Relaxed structures from a DFT study of these cases:
- benzoic acid adsorbed on methylated amorphous SiO2 (a model of SiOCH), with 2.8 Si-CH3 and 1.4 OH per nm²
- the reaction OH* + PhCOOH → C7H5O2* + H2O (PhCOOH = benzoic acid) on methylated amorphous SiO2 (a model of SiOCH), with 2.8 Si-CH3 and 1.4 OH per nm²
- the reaction PhCOOH → C7H5O2* + H* (by O-H scission, opening one of the surface's Si-O bonds; PhCOOH = benzoic acid) on methylated amorphous SiO2 (a model of SiOCH), with 2.8 Si-CH3 and 1.4 OH per nm²

They can include metastable forms and reference structures, such as a clean host or a free molecule. Learned potentials proposed many of the starting structures, and made any amorphous part.

A slab (C11H24O57Si29), relaxed in r2SCAN+rVV10 with the first 34 atoms held:
121
Lattice="12.0481 0 0 -0.1842 12.0409 0 0 0 32.5" pbc="T T F"
H 6.495 8.504 6
H 1.397 2.37 6.221
H 5.891 4.253 6.189
H 11.44 11.547 6.236
O 0.269 11.59 6.618
O 0.771 2.226 6.933
O 8.161 3.645 7.092
H 10.634 4.226 7.212
Si 6.606 3.958 7.436
Si 6.571 8.685 7.449
Si 0.771 0.764 7.654
O 7.192 10.182 7.744
H 2.94 4.14 7.884
Si 9.444 3.98 8.027
O 5.941 2.668 8.148
O 7.549 7.546 8.092
O 5.076 8.57 8.086
O 2.237 0.405 8.21
O 6.488 5.182 8.481
O 9.145 0.083 8.704
O 11.695 0.874 8.784
O 9.067 5.368 8.81
O 3.884 10.753 8.875
O 9.703 2.679 8.951
Si 7.654 6.183 8.968
Si 7.948 10.878 9
Si 3.326 0.06 9.346
Si 10.2 1.178 9.301
Si 4.285 9.267 9.312
O 8.806 9.659 9.647
O 2.968 8.441 9.835
O 6.863 11.426 10.101
O 5.329 9.28 10.562
O 2.308 11.819 10.685
Si 3.015 4.296 9.331
O 3.006 5.891 9.467
O 4.475 1.164 9.659
Si 5.365 2.514 9.668
O 4.385 3.747 9.99
O 1.806 3.591 10.153
O 7.307 6.456 10.517
Si 2.848 7.023 10.579
O 6.538 2.625 10.805
O 10.323 1.092 10.904
Si 9.197 9.48 11.216
O 1.407 6.79 11.29
O 11.731 3.265 11.545
O 10.669 10.025 11.505
O 4.137 7.029 11.578
Si 1.306 3.309 11.671
O 9.019 7.964 11.716
Si 7.087 11.467 11.715
Si 10.469 2.341 11.921
O 9.039 3.157 11.874
Si 4.972 8.396 11.919
Si 7.577 2.411 12.031
Si 7.678 7.085 11.951
Si 1.999 0.283 12.136
O 7.938 0.846 12.063
O 8.163 10.345 12.098
O 1.962 1.921 12.221
O 0.304 11.82 12.289
O 6.413 7.956 12.515
O 1.691 4.571 12.645
O 5.857 11.283 12.746
Si 1.158 6.118 12.753
Si 11.44 10.61 12.799
O 4 9.23 12.894
O 8.012 5.959 13.034
O 2.759 11.583 13.217
O 0.264 9.356 13.316
O 10.758 1.825 13.417
O 11.698 6.115 13.359
O 7.061 2.76 13.53
H 9.208 3.886 13.738
O 1.926 7.167 13.742
O 10.395 11.248 13.898
Si 3.349 10.272 13.961
Si 1.135 8.473 14.361
Si 5.945 11.259 14.41
Si 10.281 0.702 14.468
O 9.154 4.263 14.627
Si 8.503 5.764 14.576
H 7.032 9.126 14.709
H 8.258 10.384 14.717
O 8.75 1.009 14.831
O 6.202 0.741 14.938
Si 7.355 1.874 14.903
Si 11.31 6.463 14.941
O 2.274 9.48 14.89
O 9.717 6.787 14.97
C 7.253 10.139 15.049
O 4.516 10.73 14.959
O 1.027 0.311 15.135
H 6.222 5.476 15.42
O 0.067 7.832 15.397
C 7.096 6.055 15.721
H 6.823 7.112 15.689
H 11.399 4.147 15.759
O 11.075 0.973 15.901
C 0.37 0.844 16
H 0.882 5.001 16.033
C 11.842 5.097 16.055
H 7.228 10.148 16.142
C 7.227 2.78 16.494
H 6.317 3.378 16.539
H 2.925 0.869 16.641
H 8.084 3.416 16.693
H 7.342 5.809 16.755
H 11.555 5.307 17.088
C 0.941 1.425 17.23
H 7.161 2.019 17.276
C 2.326 1.357 17.4
H 11.123 2.103 18.042
C 0.145 2.051 18.19
C 2.908 1.915 18.527
H 3.982 1.865 18.66
C 0.734 2.605 19.317
C 2.113 2.539 19.485
H 0.12 3.093 20.063
H 2.57 2.975 20.365
